Relaxed structures from a DFT study of the reaction Al-O + HCl → Al-Cl + H-O of one molecule with one Al-O bond in amorphous Al2O3

They can include metastable forms, forms that only their symmetry keeps from distorting, and reference structures, such as a clean host or a free molecule. Many lattices were held, and may come from another functional. Learned potentials proposed many of the starting structures, and made any amorphous part.

A cell of the film after the reaction (44 Al, 1 Cl, 1 H and 66 O atoms), relaxed in r2SCAN+rVV10:
112
Lattice="10.3617 -0.0377 0.2703 -0.0327 10.7038 -0.0019 0.276 0.0016 10.5799" pbc="T T T"
O 1.541 3.724 0.087
Al 4.915 2.065 0.474
Al 5.349 5.002 0.53
O 2.304 10.079 0.535
O 5.178 0.271 0.637
O 3.991 3.838 0.651
O 9.813 9.734 0.717
Al 1.892 7.457 0.811
Al 7.853 6.019 0.9
Al 4.59 7.934 0.971
O 9.497 5.286 1.058
O 1.946 5.83 1.524
O 6.777 4.602 1.556
O 4.945 6.343 1.598
O 7.501 0.426 1.694
O 10.113 1.304 1.82
Al 2.292 4.044 1.78
O 0.374 7.699 1.784
O 2.426 2.096 2.175
O 5.401 2.347 2.221
Al 0.225 5.894 2.156
O 2.978 8.288 2.213
Al 2.729 10.078 2.171
Al 5.937 10.463 2.244
O 7.601 7.094 2.287
O 5.488 8.702 2.379
Al 10.149 9.271 2.431
Al 8.557 1.291 2.673
O 0.6 4.182 2.712
Al 0.964 1.383 2.797
Al 6.643 3.456 2.847
O 4.099 0.232 2.941
O 1.137 10.311 2.932
O 8.333 2.996 3.036
Al 5.923 6.958 3.023
Al 3.888 2.219 3.186
O 3.419 4.031 3.286
O 8.939 8.961 3.659
Al 3.131 7.869 3.95
O 9.69 6.134 4.013
Al 8.269 7.324 3.997
O 6.34 10.648 4.045
Al 9.736 3.502 4.068
O 4.488 6.763 4.138
O 8.913 0.691 4.277
O 0.443 2.155 4.301
O 6.988 6.064 4.338
Al 3.441 5.333 4.413
O 6.079 3.627 4.519
O 2.075 6.509 4.462
Al 4.729 -0.016 4.665
O 3.229 9.405 4.823
Al 7.883 9.986 4.784
O 4.195 1.755 4.881
Al 0.434 6.359 5.124
O 7.137 8.392 5.241
O 8.7 3.853 5.491
Al 7.144 4.773 5.46
Al 9.935 0.962 5.778
Al 4.899 3.146 5.798
O 3.698 4.556 5.979
O 10.382 7.834 5.994
O 0.56 4.891 6.149
O 0.858 10.575 6.126
O 5.091 10.057 6.348
Al 2.587 10.034 6.356
O 8.557 10.553 6.475
Al 6.031 8.451 6.628
O 6.024 4.622 6.822
Al 0.323 9.022 6.898
Al 9.416 3.801 7.141
O 3.023 0.835 7.184
O 10.327 2.197 7.152
O 5.342 2.265 7.264
Cl 8.399 6.088 7.306
O 4.962 7.233 7.264
Al 4.47 5.565 7.377
Al 1.637 4.8 7.517
O 2.075 8.77 7.468
Al 4.885 0.595 7.651
Al 1.494 1.699 7.665
O 2.727 6.066 7.942
O 7.146 8.62 8.023
O 7.994 3.227 8.106
O 2.229 3.275 8.101
Al 8.138 10.16 8.159
Al 6.171 3.522 8.287
O 6.504 0.3 8.524
O 9.689 9.129 8.555
Al 2.703 7.663 8.735
O 4.632 4.45 8.82
O 10.467 4.735 8.927
H 9.961 5.577 8.917
O 4.133 10.102 8.894
O 1.241 0.861 9.24
Al 7.154 7.413 9.336
O 8.762 0.553 9.452
Al 8.081 2.167 9.528
Al 3.278 3.502 9.627
Al 2.884 0.321 9.742
O 3.834 1.818 9.84
O 1.228 7.621 9.782
Al 5.676 10.047 9.767
O 6.451 2.749 9.979
O 6.776 5.809 10.009
Al 10.038 8.409 10.135
O 8.686 7.313 10.25
O 3.621 7.567 10.29
O 6.084 8.461 10.335
O 9.514 2.615 10.446
Al 10.129 0.76 10.642
Al 10.495 4.014 10.661

A cell of the film with the gas or its products, at a minimum along the reaction's path (44 Al, 1 Cl, 1 H and 66 O atoms), relaxed in r2SCAN+rVV10:
112
Lattice="10.3617 -0.0377 0.2703 -0.0327 10.7038 -0.0019 0.276 0.0016 10.5799" pbc="T T T"
O 1.53 3.766 0.076
Al 4.895 2.104 0.531
Al 5.373 4.996 0.47
O 2.326 10.067 0.573
O 5.175 0.321 0.692
O 3.986 3.857 0.695
Al 1.882 7.46 0.831
O 9.839 9.764 0.768
O 9.534 5.299 1.025
Al 7.907 6.04 0.955
Al 4.547 7.952 1.031
O 6.802 4.609 1.541
O 1.966 5.841 1.562
O 5.019 6.356 1.557
O 7.5 0.476 1.753
Al 2.284 4.047 1.792
O 0.379 7.7 1.823
O 10.116 1.318 1.883
O 2.435 2.089 2.188
Al 0.235 5.869 2.154
O 3 8.294 2.233
Al 2.731 10.092 2.212
O 5.402 2.382 2.269
Al 5.944 10.474 2.286
O 7.643 7.071 2.37
O 5.501 8.7 2.432
Al 10.154 9.274 2.48
Al 8.566 1.337 2.735
O 0.62 4.169 2.745
Al 0.968 1.404 2.843
Al 6.657 3.488 2.871
O 4.109 0.233 2.976
Al 5.963 6.953 3.033
O 1.148 10.322 2.971
O 8.344 3.043 3.147
Al 3.884 2.222 3.214
O 3.405 4.026 3.327
O 8.969 8.938 3.734
O 9.726 6.082 4.029
Al 3.199 7.872 3.961
O 4.528 6.735 4.119
Al 8.31 7.297 4.085
O 6.342 10.634 4.086
Al 9.773 3.553 4.173
O 8.913 0.676 4.312
O 0.442 2.154 4.351
Al 3.459 5.337 4.442
O 7.037 6.028 4.415
O 2.121 6.558 4.511
O 6.085 3.59 4.566
Al 4.7 10.676 4.704
Al 7.878 9.975 4.826
O 4.171 1.738 4.907
O 3.269 9.39 4.855
Al 0.491 6.296 5.132
O 7.151 8.373 5.31
Al 7.151 4.697 5.493
O 8.748 3.898 5.644
Al 9.951 0.909 5.799
Al 4.863 3.12 5.8
O 3.801 4.584 5.992
O 0.798 10.397 6.006
O 0.655 4.838 6.117
O 10.193 7.636 6.125
Al 2.508 9.992 6.346
O 5.13 10.071 6.385
O 8.529 10.554 6.513
Al 6.029 8.464 6.683
O 6.125 4.68 6.924
Al 0.27 8.923 6.899
O 2.967 0.789 7.162
O 10.377 2.083 7.187
O 5.296 2.284 7.286
Al 9.527 3.711 7.308
O 4.936 7.254 7.293
Al 4.492 5.571 7.422
O 2.038 8.699 7.448
Al 1.569 4.784 7.616
Cl 8.493 6.182 7.602
Al 4.855 0.597 7.663
Al 1.55 1.751 7.745
O 2.728 6.022 8
O 2.377 3.284 8.072
O 7.114 8.664 8.108
O 7.993 3.191 8.165
Al 8.132 10.198 8.202
Al 6.174 3.487 8.307
O 6.485 0.358 8.568
H 7.783 5.606 8.592
O 9.684 9.143 8.581
O 10.429 4.436 8.8
Al 2.686 7.635 8.753
O 4.699 4.495 8.909
O 4.107 10.141 8.922
O 1.248 0.912 9.307
O 8.749 0.552 9.52
Al 7.136 7.572 9.502
Al 8.058 2.162 9.618
Al 3.292 3.536 9.654
Al 2.877 0.349 9.809
O 1.222 7.641 9.813
Al 5.639 10.123 9.81
O 3.833 1.843 9.882
O 6.432 2.79 10.035
O 6.852 5.852 9.968
Al 10.048 8.449 10.174
O 3.613 7.56 10.313
O 8.641 7.451 10.405
O 6.02 8.55 10.42
Al 10.473 4.032 10.538
O 9.463 2.611 10.564
Al 10.119 0.795 10.711

A cell of the film after the reaction (44 Al, 1 Cl, 1 H and 66 O atoms), relaxed in r2SCAN+rVV10:
112
Lattice="10.3617 -0.0377 0.2703 -0.0327 10.7038 -0.0019 0.276 0.0016 10.5799" pbc="T T T"
O 1.536 3.755 0.096
Al 4.894 2.045 0.506
Al 5.384 4.935 0.536
O 2.29 10.07 0.556
O 5.196 0.257 0.662
O 3.986 3.844 0.669
Al 1.909 7.478 0.846
O 9.789 9.716 0.766
Al 4.609 7.93 0.99
O 9.617 5.302 1.116
Al 8.04 6.074 1.117
O 6.9 4.634 1.486
O 5.108 6.348 1.547
O 2.019 5.853 1.573
O 7.506 0.527 1.751
Al 2.31 4.051 1.791
O 10.146 1.271 1.889
O 0.42 7.71 1.865
O 2.46 2.099 2.197
O 5.436 2.409 2.221
Al 0.32 5.89 2.235
O 3.038 8.309 2.218
Al 2.76 10.104 2.181
Al 5.967 10.479 2.277
O 7.694 7.151 2.419
O 5.544 8.708 2.376
Al 10.18 9.29 2.488
Al 8.595 1.36 2.734
Al 6.713 3.498 2.845
O 0.686 4.195 2.809
Al 1.001 1.4 2.858
O 4.139 0.245 2.951
O 1.187 10.322 2.977
O 8.405 3.077 3.105
Al 5.993 7.005 3.066
Al 3.926 2.256 3.201
O 3.465 4.055 3.284
O 8.992 8.996 3.745
Al 3.167 7.894 3.957
O 9.732 6.102 4.067
O 4.518 6.776 4.099
Al 8.341 7.348 4.148
O 6.342 10.639 4.077
Al 9.803 3.566 4.195
O 8.887 0.745 4.339
O 0.467 2.157 4.36
Al 3.462 5.354 4.414
O 7.031 6.061 4.398
O 6.126 3.626 4.515
O 2.109 6.557 4.49
Al 4.731 -0.002 4.695
O 3.238 9.418 4.848
Al 7.888 10.015 4.824
O 4.204 1.769 4.886
Al 0.485 6.353 5.178
O 7.155 8.401 5.271
Al 7.177 4.75 5.508
O 8.743 3.878 5.632
Al 9.925 0.982 5.829
Al 4.923 3.161 5.786
O 3.756 4.574 5.952
O 10.282 7.797 6.021
O 0.798 10.511 6.112
O 0.616 4.901 6.166
Al 2.506 10.007 6.359
O 5.113 10.048 6.364
O 8.539 10.57 6.52
Al 6.021 8.445 6.634
O 6.036 4.559 6.844
Al 0.248 8.989 6.925
O 2.978 0.789 7.201
O 5.305 2.211 7.235
O 10.319 2.168 7.208
O 4.979 7.194 7.249
Al 9.468 3.837 7.338
Al 4.45 5.533 7.388
Cl 8.335 6.16 7.424
O 2.019 8.728 7.48
Al 4.848 0.557 7.659
Al 1.497 1.734 7.717
Al 1.533 4.798 7.655
O 2.716 6.034 7.995
O 7.103 8.697 8.039
O 2.306 3.272 8.085
O 7.954 3.252 8.214
Al 8.109 10.217 8.197
Al 6.114 3.41 8.27
O 6.473 0.347 8.573
O 9.63 9.101 8.609
O 4.635 4.403 8.823
Al 2.664 7.638 8.765
O 10.392 4.51 8.858
O 4.113 10.083 8.917
O 1.222 0.882 9.286
H 7.298 5.213 9.256
Al 7.193 7.474 9.304
O 8.747 0.574 9.506
Al 8.065 2.187 9.637
Al 3.268 3.495 9.638
Al 2.861 0.311 9.76
O 6.683 5.76 9.792
O 1.214 7.627 9.841
Al 5.662 10.036 9.78
O 3.822 1.804 9.877
O 6.415 2.788 10.039
Al 10.009 8.383 10.185
O 3.626 7.566 10.309
O 6.087 8.437 10.329
O 8.619 7.287 10.36
O 9.466 2.619 10.597
Al 10.483 4.04 10.573
Al 10.113 0.765 10.71

A cell of the film after the reaction (44 Al, 1 Cl, 1 H and 66 O atoms), relaxed in r2SCAN+rVV10:
112
Lattice="10.3617 -0.0377 0.2703 -0.0327 10.7038 -0.0019 0.276 0.0016 10.5799" pbc="T T T"
O 1.521 3.741 0.072
Al 4.904 2.034 0.526
Al 5.328 4.947 0.515
H 7.758 8.15 0.505
O 2.285 10.057 0.542
O 5.174 0.231 0.667
O 3.963 3.797 0.71
O 9.827 9.746 0.736
Al 7.801 5.926 0.913
Al 1.868 7.442 0.851
O 9.483 5.318 0.972
Al 4.564 7.907 0.976
O 1.928 5.817 1.543
O 6.745 4.554 1.589
O 4.937 6.311 1.595
O 7.492 0.437 1.744
Al 2.257 4.025 1.792
O 0.363 7.693 1.816
O 10.122 1.278 1.87
Al 0.19 5.859 2.126
O 2.423 2.068 2.208
O 2.993 8.29 2.22
Al 2.732 10.087 2.173
O 5.395 2.317 2.274
O 7.598 7.041 2.293
Al 5.926 10.457 2.285
O 5.52 8.675 2.355
Al 10.162 9.277 2.457
Al 8.567 1.306 2.71
O 0.576 4.159 2.711
Al 0.958 1.377 2.852
Al 6.643 3.427 2.899
O 4.103 0.204 2.978
Al 5.923 6.924 3.03
O 1.153 10.299 2.962
O 8.34 3.004 3.122
Al 3.875 2.223 3.23
O 3.392 4.025 3.323
O 8.916 8.946 3.645
O 9.685 6.085 4.001
Al 8.282 7.299 4.026
Al 3.146 7.88 3.955
O 6.336 10.622 4.083
Al 9.752 3.536 4.157
O 4.506 6.777 4.171
O 8.938 0.672 4.296
O 0.449 2.164 4.345
Al 3.442 5.338 4.44
O 6.998 6.042 4.377
O 2.092 6.536 4.459
O 6.107 3.605 4.573
Al 4.696 10.676 4.708
Al 7.897 9.981 4.798
O 4.202 1.747 4.919
O 3.252 9.388 4.873
Al 0.453 6.333 5.104
O 7.159 8.376 5.259
Al 7.177 4.754 5.52
O 8.749 3.89 5.619
Al 9.945 0.968 5.814
Al 4.917 3.144 5.836
O 3.787 4.599 5.995
O 10.294 7.79 5.951
O 0.645 4.904 6.115
O 0.824 10.492 6.052
Al 2.52 10.018 6.365
O 5.123 10.024 6.39
O 8.547 10.571 6.497
Al 6.104 8.475 6.66
Al 0.27 8.975 6.848
O 6.061 4.575 6.884
O 2.996 0.797 7.198
O 10.371 2.16 7.188
O 5.306 2.256 7.311
Al 9.49 3.822 7.325
Al 4.523 5.521 7.457
Cl 8.365 6.155 7.466
O 2.038 8.722 7.467
Al 1.597 4.813 7.585
O 5.349 7.114 7.61
Al 4.876 0.578 7.681
Al 1.544 1.77 7.72
O 2.788 6.079 7.934
O 7.17 8.721 8.049
O 2.384 3.303 8.069
O 7.996 3.173 8.169
Al 8.151 10.209 8.191
Al 6.198 3.466 8.333
O 9.706 9.139 8.546
O 6.496 0.345 8.582
O 10.46 4.501 8.797
Al 2.615 7.637 8.777
O 4.701 4.467 8.939
O 4.126 10.086 8.912
Al 6.804 7.274 9.038
O 1.256 0.906 9.278
O 8.774 0.546 9.512
Al 8.073 2.151 9.613
Al 3.288 3.491 9.664
Al 2.884 0.314 9.763
O 1.166 7.574 9.814
Al 5.678 10.026 9.78
O 3.841 1.8 9.875
O 6.441 2.743 10.053
O 6.828 5.789 10.061
Al 10.055 8.466 10.117
O 3.567 7.548 10.306
O 6.013 8.392 10.278
O 8.511 7.588 10.435
Al 10.474 4.045 10.51
O 9.484 2.611 10.551
Al 10.148 0.799 10.688

A cell of the film with the gas or its products, at a minimum along the reaction's path (44 Al, 1 Cl, 1 H and 66 O atoms), relaxed in r2SCAN+rVV10:
112
Lattice="10.3617 -0.0377 0.2703 -0.0327 10.7038 -0.0019 0.276 0.0016 10.5799" pbc="T T T"
Al 5.309 4.989 0.391
Al 4.861 2.202 0.461
O 2.299 10.094 0.462
O 5.4 0.482 0.623
O 3.89 3.873 0.693
Al 4.716 8.03 0.652
O 9.744 9.722 0.814
Al 1.93 7.423 0.88
O 9.397 5.118 1.046
Al 7.777 5.867 0.992
O 5.115 6.511 1.367
O 6.643 4.535 1.566
O 1.907 5.814 1.555
Al 2.184 4.05 1.721
O 0.242 7.639 1.706
O 9.897 1.357 1.858
O 2.323 2.178 2.038
Al 0.163 5.802 2.08
O 5.364 8.908 2.08
Al 2.602 10.048 2.119
Al 5.733 -0.017 2.287
O 7.557 0.01 2.31
O 5.367 2.331 2.288
O 2.801 8.296 2.278
Al 10.106 9.218 2.484
O 7.501 6.717 2.584
Al 0.888 1.457 2.662
O 0.544 4.112 2.695
O 3.873 0.34 2.864
Al 8.528 1.298 2.946
Al 6.56 3.501 2.924
Al 5.856 7.376 2.925
O 1.024 10.376 2.867
Al 3.74 2.316 3.089
O 8.227 2.997 3.23
O 3.348 4.087 3.229
O 8.999 8.837 3.809
O 4.528 6.757 3.949
O 9.739 6.024 4.006
Al 3.137 7.887 3.97
O 6.003 0.132 4.069
Al 8.318 7.199 4.084
Al 7.508 9.932 4.141
O 0.348 2.101 4.221
Al 9.728 3.575 4.176
Al 3.475 5.382 4.345
O 6.675 8.277 4.411
O 2.113 6.525 4.47
O 8.76 0.566 4.56
O 6.075 3.899 4.608
Al 4.394 0.163 4.665
O 3.964 1.974 4.782
O 3.308 9.356 4.839
Al 0.497 6.286 5.139
O 7.631 6.438 5.565
Al 10.208 0.809 5.725
Al 4.752 3.222 5.723
O 8.732 3.878 5.655
Al 7.211 4.763 5.717
O 3.828 4.721 5.93
H 9.152 9.426 5.892
O 1.235 10.523 5.931
O 0.596 4.816 6.106
O 10.422 7.663 6.202
O 4.48 0.077 6.393
Al 6.575 7.735 6.36
Cl 6.85 10.027 6.544
Al 2.851 10.099 6.55
O 9.406 10.009 6.635
Al 0.557 9.012 6.903
O 6.184 4.919 7.096
O 5.044 7.285 7.061
O 10.298 1.998 7.153
O 5.114 2.607 7.3
Al 9.441 3.596 7.302
Al 4.455 5.676 7.389
Al 1.431 4.878 7.641
O 2.227 8.788 7.552
O 2.73 0.83 7.767
Al 4.655 0.987 7.896
Al 1.34 1.849 7.943
O 2.669 6.09 7.913
O 7.701 7.956 7.89
O 7.871 3.103 8.024
O 2.239 3.381 8.08
Al 8.495 9.617 8.163
Al 6.14 3.702 8.369
O 6.321 0.85 8.682
O 10.039 8.94 8.738
O 10.238 4.422 8.763
Al 2.637 7.625 8.785
O 4.588 4.676 8.981
O 4.209 10.181 8.988
Al 7.744 1.874 9.33
O 8.561 0.218 9.421
Al 7.298 7.323 9.441
O 1.04 1.025 9.495
Al 2.778 0.358 9.634
Al 3.196 3.598 9.632
Al 5.767 10.264 9.723
O 3.811 1.892 9.815
O 1.26 7.455 9.89
O 6.366 2.989 10.037
O 6.914 5.706 9.961
O 6.201 8.596 10.04
O 3.625 7.594 10.262
O 9.179 2.419 10.363
Al 10.115 8.268 10.374
Al 10.252 3.858 10.491
O 1.651 3.778 10.596
O 8.634 7.357 10.589
Al 9.902 0.704 10.693

A cell of the film after the reaction (44 Al, 1 Cl, 1 H and 66 O atoms), relaxed in r2SCAN+rVV10:
112
Lattice="10.3617 -0.0377 0.2703 -0.0327 10.7038 -0.0019 0.276 0.0016 10.5799" pbc="T T T"
O 1.562 3.849 0.054
Al 4.875 2.091 0.475
O 2.277 10.133 0.467
O 5.382 0.369 0.573
Al 5.389 4.963 0.599
O 4.021 3.826 0.703
Al 4.613 7.922 0.715
Al 1.872 7.479 0.817
O 9.78 9.782 0.759
Al 7.865 5.888 0.964
O 9.536 5.3 1.085
O 1.983 5.858 1.532
O 5.021 6.433 1.468
O 6.756 4.453 1.632
Al 2.282 4.074 1.769
O 0.36 7.681 1.796
O 9.997 1.348 1.935
O 5.409 8.868 2.031
O 2.376 2.175 2.13
Al 0.275 5.874 2.149
Al 2.635 10.047 2.112
O 2.909 8.293 2.184
O 7.568 0.09 2.267
O 5.407 2.225 2.275
Al 5.75 10.642 2.276
Al 10.136 9.249 2.437
O 7.485 6.749 2.455
O 0.646 4.168 2.72
Al 0.954 1.433 2.779
O 3.94 0.289 2.866
Al 6.614 3.366 2.929
Al 5.847 7.351 2.928
O 1.069 10.357 2.876
Al 8.592 1.275 2.969
Al 3.809 2.269 3.169
O 8.305 2.981 3.254
O 3.45 4.071 3.253
O 8.972 8.782 3.641
Al 3.078 7.875 3.916
O 9.733 5.997 4.007
O 4.476 6.769 3.959
Al 8.28 7.166 3.972
O 6.05 0.018 4.107
Al 9.784 3.638 4.157
Al 7.582 9.854 4.161
O 0.343 2.153 4.266
O 6.668 8.2 4.333
Al 3.474 5.366 4.395
O 8.829 0.494 4.513
O 2.074 6.517 4.467
O 6.066 3.639 4.581
Al 4.422 0.017 4.657
O 2.973 9.42 4.718
O 3.998 1.837 4.873
Al 0.453 6.354 5.142
O 7.451 6.165 5.207
Al 7.209 4.542 5.615
O 8.794 3.81 5.693
Al 9.984 1.06 5.84
Al 4.814 3.118 5.837
O 3.734 4.569 5.95
O 0.606 4.924 6.137
O 0.724 10.503 6.112
O 10.223 7.656 6.217
Al 6.562 7.351 6.266
O 4.459 10.277 6.335
Cl 7.66 9.318 6.409
Al 2.614 10.066 6.436
O 4.917 7.13 6.775
O 0.195 2.38 6.875
O 6.054 4.575 6.902
Al 0.254 8.99 6.94
O 8.573 0.976 7.009
H 8.236 1.861 7.262
O 5.301 2.253 7.325
Al 9.607 3.856 7.327
Al 4.435 5.582 7.349
O 1.979 8.803 7.513
O 2.806 0.813 7.555
Al 1.572 4.891 7.604
Al 4.82 0.571 7.703
O 7.466 6.954 7.715
Al 1.494 1.905 7.89
O 2.727 6.128 7.941
O 2.371 3.416 8.118
O 8.035 3.293 8.182
Al 8.214 10.516 8.298
O 6.492 0.102 8.438
Al 6.141 3.556 8.351
O 9.552 9.283 8.607
Al 2.564 7.688 8.74
O 10.409 4.647 8.808
O 4.664 4.56 8.886
O 4.141 10.117 8.985
O 1.119 1.051 9.415
Al 7.258 7.144 9.351
Al 2.812 0.376 9.635
Al 8.107 2.408 9.732
Al 3.316 3.582 9.656
O 8.569 0.709 9.791
O 1.135 7.66 9.807
Al 5.691 10.025 9.767
O 3.806 1.861 9.876
O 6.414 2.788 10.003
O 6.103 8.36 10.011
O 6.943 5.589 10.113
O 3.546 7.591 10.222
Al 9.945 8.453 10.187
Al 10.53 4.169 10.524
O 8.624 7.367 10.46
O 9.528 2.764 10.611
Al 10.081 0.855 10.796

A cell of the film after the gas was taken out (44 Al and 66 O atoms), relaxed in r2SCAN+rVV10:
110
Lattice="10.3617 -0.0377 0.2703 -0.0327 10.7038 -0.0019 0.276 0.0016 10.5799" pbc="T T T"
O 1.455 3.83 0.069
Al 4.854 2.14 0.496
Al 5.313 5.081 0.45
O 5.225 0.375 0.566
O 3.962 3.918 0.681
O 2.435 10.046 0.681
Al 1.845 7.467 0.813
O 9.799 9.766 0.772
Al 4.476 8.075 0.855
Al 7.815 6.001 1.041
O 9.455 5.29 1.073
O 6.713 4.591 1.498
O 1.925 5.856 1.542
O 5.033 6.519 1.458
O 7.517 0.575 1.697
O 10.1 1.38 1.836
Al 2.244 4.08 1.779
O 0.348 7.704 1.823
O 2.405 2.181 2.156
O 5.403 2.382 2.238
Al 0.209 5.87 2.161
O 3.002 8.207 2.196
O 5.493 8.885 2.216
Al 5.912 10.672 2.199
Al 2.711 9.999 2.382
Al 10.12 9.277 2.476
Al 8.577 1.395 2.714
Al 0.965 1.428 2.78
Al 6.646 3.505 2.833
O 0.616 4.179 2.752
O 7.484 6.751 2.756
O 4.08 0.343 2.897
Al 5.827 7.284 2.902
O 1.067 10.355 2.924
O 8.337 3.093 3.142
Al 3.858 2.313 3.165
O 3.427 4.101 3.264
O 8.929 8.921 3.71
Al 3.138 7.814 3.931
O 6.333 0.067 4.025
O 9.727 6.057 4.04
O 4.586 6.774 4.091
Al 9.799 3.534 4.182
O 8.888 0.696 4.277
O 0.453 2.128 4.324
Al 8.358 7.308 4.298
Al 3.515 5.337 4.439
O 6.118 3.878 4.494
O 2.131 6.5 4.536
O 3.048 9.431 4.526
Al 4.68 0.092 4.606
Al 7.804 10.021 4.744
O 4.243 1.888 4.832
O 6.932 8.463 5.021
Al 0.472 6.271 5.159
Al 7.257 4.637 5.636
O 8.78 3.773 5.665
O 7.605 6.305 5.663
Al 9.985 0.843 5.754
Al 4.944 3.19 5.822
O 0.844 10.366 5.931
O 3.78 4.573 5.981
O 0.607 4.813 6.133
O 10.136 7.61 6.136
O 4.558 10.165 6.223
Al 2.652 10.019 6.261
O 8.556 10.428 6.426
Al 6.594 7.583 6.508
Al 0.314 8.933 6.848
O 6.071 4.517 6.905
O 2.839 0.865 7.171
O 10.336 2.015 7.199
O 5.099 7.066 7.198
O 5.272 2.228 7.288
Al 9.524 3.625 7.324
Al 4.423 5.508 7.433
O 2.082 8.689 7.356
Al 4.713 0.564 7.573
Al 1.484 4.821 7.648
Al 1.485 1.742 7.807
O 7.43 8.254 7.938
O 2.687 6.038 7.974
O 7.966 3.171 8.129
O 2.255 3.32 8.122
Al 8.118 10.039 8.101
O 6.435 0.048 8.285
Al 6.138 3.443 8.329
O 9.742 9.132 8.573
Al 2.58 7.653 8.714
O 10.296 4.533 8.788
O 4.644 4.457 8.897
O 4.014 10.225 8.931
O 1.195 0.896 9.378
O 8.642 0.485 9.463
Al 7.142 7.457 9.477
Al 8.038 2.127 9.562
Al 3.216 3.56 9.666
Al 5.597 10.143 9.694
O 1.148 7.628 9.804
Al 2.826 0.367 9.912
O 3.73 1.887 9.956
O 6.404 2.693 9.969
O 6.841 5.804 9.962
O 3.536 7.573 10.23
Al 9.979 8.443 10.186
O 5.969 8.541 10.198
O 9.435 2.594 10.486
Al 10.39 4.059 10.528
O 8.547 7.49 10.583
Al 10.031 0.776 10.696

A cell of the film after the reaction (44 Al, 1 Cl, 1 H and 66 O atoms), relaxed in r2SCAN+rVV10:
112
Lattice="10.6139 0.2019 -0.0812 0.2051 10.4397 0.0817 -0.0817 0.0798 10.5084" pbc="T T T"
O 9.041 1.027 0.15
O 2.893 5.874 0.197
O 5.796 1.758 0.315
O 0.614 4.528 0.275
Al 6.535 8.164 0.34
Al 4.997 3.311 0.609
Al 1.177 6.32 0.611
Al 9.113 7.182 0.705
Al 0.048 1.395 0.832
O 8.622 5.098 0.755
O 1.825 2.051 0.895
O 5.551 5.019 0.903
O 5.003 7.733 0.891
O 6.748 9.851 0.954
Al 8.422 10.338 1.238
Al 4.251 6.28 1.255
O 9.42 8.915 1.323
Al 0.5 9.12 1.403
O 3.486 0.183 1.603
Al 5.265 0.502 1.563
O 1.669 7.858 1.641
O 9.911 2.937 1.737
O 10.413 6.454 1.735
Al 7.145 5.146 1.77
O 7.485 7.189 1.761
Al 10.433 4.685 1.996
O 0.579 0.144 2.266
O 4.305 3.076 2.276
O 7.042 3.35 2.315
Al 2.531 2.882 2.396
O 8.444 0.747 2.635
Al 8.563 2.517 2.748
O 1.421 4.122 2.825
Al 2.237 0.119 2.89
O 3.676 6.417 2.956
O 5.939 0.976 3.159
Al 2.222 7.444 3.202
Al 5.699 2.72 3.377
O 7.045 5.526 3.537
Al 7.225 7.378 3.541
O 2.439 1.665 3.667
O 9.721 4.628 3.705
O 2.598 9.067 3.836
Al 7.646 0.51 4.209
O 1.307 6.344 4.155
O 5.627 7.786 4.214
O 7.615 9.109 4.231
O 8.177 2.292 4.475
Al 0.913 4.539 4.589
Al 8.419 5.273 4.648
Al 4.326 6.703 4.573
O 8.522 6.983 4.835
O 5.293 2.804 5.087
O 2.516 3.898 5.206
O 4.655 10.187 5.21
Al 1.934 2.074 5.35
O 0.295 2.743 5.418
Al 9.002 8.549 5.418
Al 6.05 9.087 5.386
O 9.307 10.435 5.486
O 1.538 0.254 5.636
O 4.864 5.416 5.558
O 0.18 8.31 5.64
Al 3.097 9.436 5.603
O 3.069 7.545 5.653
O 6.706 0.347 5.833
Al 9.239 2.775 5.797
Al 1.29 6.961 5.801
Al 5.101 1.234 5.968
Al 4.057 3.792 6.051
O 8.383 4.334 6.163
O 0.399 5.417 6.154
Al 0.294 9.974 6.275
O 3.361 1.961 6.45
O 5.645 7.989 6.835
O 8.204 8.741 7.043
O 8.985 1.798 7.218
Al 5.234 5.972 7.199
Al 8.328 10.605 7.154
O 3.442 9.695 7.388
O 5.226 1.252 7.734
O 4.5 4.365 7.716
O 1.35 7.117 7.728
Al 8.064 4.767 7.846
O 6.9 6.067 7.835
Al 0.526 5.453 7.865
O 10.515 9.988 7.866
Al 3.448 0.976 8.01
H 2.298 7.055 8.001
Al 7.179 7.867 8.193
Al 4.431 8.469 8.209
O 4.05 6.68 8.349
O 1.8 4.486 8.511
O 9.595 5.38 8.515
O 7.518 0.534 8.725
O 2.089 1.578 8.947
Al 8.763 1.876 9.03
O 8.009 3.526 9.105
Al 3.422 5.049 9.075
O 5.933 8.926 9.098
Al 0.68 8.888 9.173
Al 5.818 0.601 9.288
O 10.391 2.743 9.615
O 4.085 0.359 9.657
Al 1.624 3.143 9.767
Cl 2.802 8.592 9.808
O 7.866 7.652 9.859
Al 9.491 4.308 10.004
O 10.668 7.696 9.998
O 3.51 3.585 10.12
Al 2.524 0.571 10.46
O 0.922 10.232 10.499
